Relaxed structures: GaAs/Al0.3125Ga0.6875As0.75P0.25 on GaAs(110)

Each layer is strained to the substrate's lattice, and an alloy is one quasirandom cell.

Bulk Al0.3125Ga0.6875As0.75P0.25, strained in its (110) plane (5 Al, 12 As, 11 Ga and 4 P atoms), relaxed in r2SCAN+rVV10:
32
Lattice="7.9917 0 0 0 11.302 0 0 0 7.8854" pbc="T T T"
Ga 3.998 0.025 0.943
As 2.021 4.26 0.977
P 5.969 4.255 0.978
Ga 7.946 5.602 0.978
Al 4.038 5.683 0.984
As 2.018 9.88 0.977
As 5.973 9.879 0.979
Al 7.99 11.274 0.983
As 7.983 1.428 2.949
Al 5.987 2.866 2.911
As 4.003 1.431 2.95
Al 2.003 2.834 2.955
P 4.004 7.055 2.95
As 7.984 7.059 2.951
Ga 2.055 8.435 2.951
Ga 5.938 8.444 2.959
As 2.025 4.256 4.937
As 5.97 4.254 4.932
Ga 7.991 5.635 4.938
Ga 4 5.723 4.93
As 2.021 9.881 4.937
As 5.972 9.882 4.935
Ga 7.984 11.283 4.933
Ga 4.004 0.038 4.973
P 4.003 1.429 6.909
As 7.985 1.431 6.908
Al 2.048 2.799 6.903
Ga 5.943 2.835 6.939
P 4.004 7.055 6.907
As 7.985 7.061 6.908
Ga 2.049 8.424 6.905
Ga 5.944 8.435 6.898

A superlattice of the two layers (10 Al, 56 As, 54 Ga and 8 P atoms), relaxed in r2SCAN:
128
Lattice="7.9917 0 0 0 11.302 0 0 0 31.7543" pbc="T T T"
Ga 3.995 5.683 0.949
Ga 3.997 0.035 0.963
As 2.014 4.236 0.995
As 5.978 4.237 0.989
Ga 0.002 5.634 1.002
As 2.014 9.895 0.997
As 5.978 9.894 1.001
Ga 7.99 11.29 0.992
As 0.001 1.416 2.987
As 3.996 1.418 2.986
Ga 2.002 2.835 2.999
Ga 5.99 2.831 2.995
As 0 7.066 2.991
As 3.997 7.067 2.975
Ga 2.002 8.484 2.995
Ga 5.991 8.484 2.997
Ga 0.001 0.007 4.99
Ga 3.996 0.002 4.984
As 1.997 4.244 4.995
As 5.996 4.242 4.993
Ga 0.001 5.658 4.992
Ga 3.997 5.653 4.979
As 1.997 9.893 4.994
As 5.996 9.894 4.994
As 0.001 1.418 6.989
As 3.997 1.416 6.983
Ga 1.999 2.829 6.989
Ga 5.994 2.83 6.993
As 0 7.067 6.99
As 3.997 7.065 6.982
Ga 1.999 8.479 6.989
Ga 5.994 8.479 6.988
Ga 0 0.002 8.985
Ga 3.997 0.003 8.982
As 1.999 4.242 8.985
As 5.993 4.24 8.995
Ga 0 5.654 8.986
Ga 3.996 5.656 8.988
As 1.999 9.892 8.987
As 5.993 9.892 8.984
As 0.002 1.416 10.982
As 3.995 1.414 10.982
Ga 1.999 2.828 10.98
Ga 5.993 2.825 10.995
As 0.001 7.07 10.981
As 3.996 7.069 10.99
Ga 1.998 8.485 10.989
Ga 5.994 8.482 10.982
Ga 3.998 0.009 12.986
Ga 7.989 0.017 12.987
As 1.997 4.241 12.974
As 5.994 4.239 12.996
Ga 3.997 5.651 12.988
Ga 7.991 5.653 12.973
As 1.996 9.896 12.992
As 5.996 9.898 12.976
As 4.002 1.432 14.982
As 7.984 1.428 14.994
Ga 1.998 2.838 14.976
Ga 5.992 2.869 15.028
As 4.005 7.048 14.999
As 7.982 7.052 14.972
Ga 2.001 8.457 14.975
Ga 5.991 8.473 14.96
As 2.004 4.261 16.964
P 5.986 4.256 16.972
Al 4.041 5.649 17.019
Ga 7.944 5.619 16.959
As 2.002 9.875 16.962
As 5.99 9.876 16.959
Al 0 11.286 16.973
Ga 3.995 11.293 16.962
As 4.003 1.427 18.944
As 7.983 1.425 18.942
Al 1.999 2.825 18.936
Al 5.99 2.859 18.897
As 7.984 7.057 18.941
Ga 2.051 8.428 18.936
Ga 5.942 8.439 18.941
P 4.004 7.052 18.954
As 2.026 4.249 20.92
As 5.967 4.249 20.917
Ga 7.99 5.627 20.924
Ga 3.999 5.72 20.928
As 2.022 9.877 20.921
As 5.97 9.878 20.92
Ga 7.985 11.276 20.922
Ga 4.003 0.037 20.967
P 4.001 1.426 22.902
As 7.986 1.427 22.896
Al 2.047 2.795 22.89
Ga 5.942 2.829 22.922
P 4.004 7.052 22.901
As 7.985 7.056 22.893
Ga 2.048 8.421 22.893
Ga 5.945 8.432 22.886
Ga 3.997 0.022 24.822
P 5.968 4.251 24.843
As 2.021 4.254 24.851
Ga 7.945 5.596 24.85
Al 4.038 5.676 24.857
As 2.016 9.878 24.85
As 5.975 9.877 24.854
Al 7.99 11.274 24.858
As 4.003 1.431 26.827
As 7.982 1.427 26.824
Al 2.003 2.832 26.832
Al 5.986 2.866 26.776
P 4.005 7.05 26.816
As 7.983 7.052 26.826
Ga 2.054 8.427 26.82
Ga 5.938 8.439 26.833
Ga 4 0.029 28.844
As 2.025 4.255 28.818
As 5.968 4.253 28.793
Ga 7.99 5.633 28.82
Ga 3.998 5.725 28.799
As 2.021 9.875 28.801
As 5.97 9.874 28.815
Ga 7.987 11.269 28.802
As 0.002 1.418 30.768
P 3.995 1.411 30.778
Al 2.05 2.789 30.777
Ga 5.943 2.788 30.766
As 0.001 7.072 30.789
P 3.995 7.069 30.764
Ga 2.047 8.441 30.783
Ga 5.945 8.438 30.791
